Relaxed surfaces of Y2MgTe4 (Pnma)

Miller indices refer to the conventional cell with roughly a = 15.1 Å, b = 8.8 Å, c = 7.2 Å. A slab's termination, or an adsorbate's site, needn't be the most stable one. Unless it was free, the lattice is the bulk crystal's, which may come from another functional.

A (100) slab (4 Mg, 16 Te and 8 Y atoms), relaxed in r2SCAN+rVV10:
28
Lattice="7.3095 0 0 0 8.7415 0 0 0 30.1354" pbc="T T F"
Te 5.199 4.496 8.572
Te 5.199 8.616 8.572
Y 6.474 2.185 9.652
Mg 6.554 6.556 9.824
Te 1.947 6.556 9.97
Te 2.022 2.185 10.203
Y 3.664 4.541 11.218
Y 3.664 8.571 11.218
Te 5.44 2.185 12.492
Te 5.572 6.556 12.504
Mg 0.911 2.185 12.84
Te 2.165 4.382 13.957
Te 2.165 8.731 13.957
Y 0.171 6.556 14.844
Y 3.825 2.185 15.292
Te 5.819 0.011 16.178
Te 5.819 4.36 16.178
Mg 4.565 6.556 17.296
Te 1.918 2.185 17.632
Te 1.786 6.556 17.644
Y 0.01 0.171 18.917
Y 0.01 4.2 18.917
Te 5.677 6.556 19.932
Te 5.601 2.185 20.165
Mg 2.899 2.185 20.312
Y 2.819 6.556 20.483
Te 1.544 0.125 21.563
Te 1.544 4.245 21.563

A (101) slab (8 Mg, 32 Te and 16 Y atoms), relaxed in r2SCAN+rVV10 with the first 18 atoms held:
56
Lattice="8.7415 0 0 0 16.8096 0 0 0 28.3988" pbc="T T F"
Te 2.185 14.956 12.035
Y 2.185 3.539 12.629
Y 2.185 11.953 12.61
Mg 6.556 5.879 12.967
Te 2.185 8.909 12.956
Te 6.556 8.675 13.061
Te 4.382 1.576 13.572
Te 8.73 1.576 13.572
Mg 6.556 13.673 14.232
Mg 2.185 16.768 14.167
Te 0.012 12.055 14.827
Te 4.359 12.055 14.827
Te 2.185 4.956 15.338
Te 6.556 4.722 15.443
Mg 2.185 7.752 15.432
Y 6.556 1.678 15.789
Y 6.556 10.092 15.77
Te 6.556 15.485 16.364
Mg 6.556 16.638 7.868
Te 0.027 15.166 8.252
Te 4.344 15.166 8.252
Te 6.556 7.773 8.736
Te 2.185 8.176 8.713
Mg 2.185 10.832 9.063
Y 6.556 13.568 9.528
Te 6.556 1.949 9.583
Y 6.556 4.965 9.586
Te 2.185 2.064 9.954
Te 4.424 11.516 10.48
Te 8.689 11.516 10.48
Y 0.115 0.097 10.822
Y 4.255 0.097 10.822
Y 4.39 8.434 10.818
Y 8.722 8.434 10.818
Te 0.064 5.386 11.387
Te 4.307 5.386 11.387
Te 6.556 15.193 11.964
Te 2.185 15.248 16.435
Te 4.434 8.246 17.012
Te 8.678 8.246 17.012
Y 0.019 5.197 17.581
Y 4.351 5.197 17.581
Y 4.486 13.534 17.577
Y 8.626 13.534 17.577
Te 0.053 2.115 17.919
Te 4.318 2.115 17.919
Te 6.556 11.567 18.445
Y 2.185 8.666 18.813
Te 2.185 11.682 18.816
Y 2.185 0.063 18.871
Mg 6.556 2.799 19.336
Te 6.556 5.455 19.686
Te 2.185 5.858 19.663
Te 4.398 15.275 20.146
Te 8.714 15.275 20.146
Mg 2.185 13.803 20.531

A (001) slab (8 Mg, 32 Te and 16 Y atoms), relaxed in r2SCAN+rVV10:
56
Lattice="8.7415 0 0 0 15.1372 0 0 0 32.1689" pbc="T T F"
Mg 6.556 13.828 7.988
Te 6.556 1.278 8.765
Te 0.017 12.523 8.895
Te 4.353 12.523 8.895
Te 2.185 1.687 9.042
Y 0.022 0.047 10.453
Y 4.348 0.047 10.453
Y 6.556 11.591 10.711
Y 2.185 3.592 11.248
Mg 2.185 9.149 11.332
Te 2.185 6.502 12.055
Te 2.185 13.818 12.285
Te 6.556 14.047 12.305
Te 6.556 6.05 12.488
Te 4.43 10.138 12.47
Te 8.682 10.138 12.47
Te 4.403 2.324 12.648
Te 8.709 2.324 12.648
Mg 2.185 0.983 13.786
Y 4.448 7.464 14.086
Y 8.665 7.464 14.086
Y 2.185 11.504 14.204
Y 6.556 3.707 14.397
Mg 6.556 13.912 15.022
Te 2.185 8.805 15.668
Te 6.556 8.817 15.851
Te 0.043 5.047 16.02
Te 4.328 5.047 16.02
Te 0.043 12.615 16.149
Te 4.328 12.615 16.149
Te 6.556 1.248 16.318
Te 2.185 1.237 16.501
Mg 6.556 6.344 17.147
Y 6.556 11.275 17.772
Y 2.185 3.936 17.965
Y 4.448 15.032 18.082
Y 8.665 15.032 18.082
Mg 2.185 8.551 18.382
Te 4.403 9.893 19.521
Te 8.709 9.893 19.521
Te 4.43 2.569 19.698
Te 8.682 2.569 19.698
Te 6.556 13.619 19.681
Te 2.185 6.25 19.884
Te 6.556 6.478 19.864
Te 2.185 14.071 20.114
Mg 2.185 1.581 20.837
Y 2.185 11.161 20.921
Y 6.556 4.023 21.458
Y 0.022 7.616 21.716
Y 4.348 7.616 21.716
Te 2.185 9.256 23.127
Te 0.017 4.954 23.274
Te 4.353 4.954 23.274
Te 6.556 8.847 23.404
Mg 6.556 6.26 24.181

A (111) slab (8 Mg, 32 Te and 16 Y atoms), relaxed in r2SCAN+rVV10 with the first 18 atoms held:
56
Lattice="11.3948 0 0 4.6888 16.1424 0 0 0 26.8344" pbc="T T F"
Te 9.278 6.174 11.222
Te 7.668 10.36 11.213
Te 10.886 2.078 11.307
Te 5.797 14.179 11.4
Mg 4.471 1.967 12.18
Te 13.365 14.936 12.908
Te 6.952 2.932 13.027
Te 5.189 6.963 13.116
Mg 5.915 9.664 13.191
Te 3.435 10.947 13.177
Y 0 0 13.521
Y 2.344 8.071 13.521
Te 12.649 5.195 13.865
Mg 10.169 6.478 13.851
Te 10.895 9.179 13.926
Te 9.132 13.211 14.015
Te 2.719 1.207 14.134
Mg 11.612 14.175 14.862
Te 2.016 0.888 7.423
Y 4.398 1.86 8.617
Te 13.94 15.139 8.741
Te 7.167 3.158 8.751
Mg 0.396 0.055 9.439
Te 11.432 11.904 10.331
Te 3.528 4.022 10.477
Te 13.041 7.743 10.557
Te 9.877 15.926 10.573
Y 8.084 0.979 10.694
Y 14.259 13.098 10.844
Y 12.038 4.927 11.03
Y 6.425 4.969 11.049
Y 10.407 9.158 11.01
Y 8.742 13.099 11.122
Te 10.252 1.972 15.605
Te 8.346 5.689 15.679
Te 6.705 10.115 15.895
Te 5.286 14.061 15.871
Y 3.812 11.378 16.011
Y 9.776 10.83 16.056
Y 8.144 15.392 16.128
Y 7.275 2.787 16.178
Y 5.742 7.169 16.215
Y 1.632 3.226 16.357
Te 4.541 4.271 16.406
Te 3.016 8.484 16.518
Te 6.246 0.021 16.677
Te 12.399 12.19 16.681
Mg 11.317 0.142 17.319
Mg 12.179 7.584 17.744
Te 2.271 0.986 18.339
Te 9.971 8.963 18.388
Te 11.901 5.019 18.51
Y 9 6.012 18.542
Mg 5.659 4.617 18.894
Te 7.951 3.194 19.108
Te 6.276 7.221 19.205
